Relaxed crystal structures

FeAl2F9 (P-3m1), relaxed in r2SCAN+U:
{"group": "P-3m1", "cell": {"a": 5.204, "c": 6.404}, "sites": [["Fe", "1a", 0, 0, 0], ["Al", "2d", "1/3", "2/3", 0.3423], ["F", "3f", 0.5, 0, 0.5], ["F", "6i", 0.1721, 0.8279, 0.1773]]}
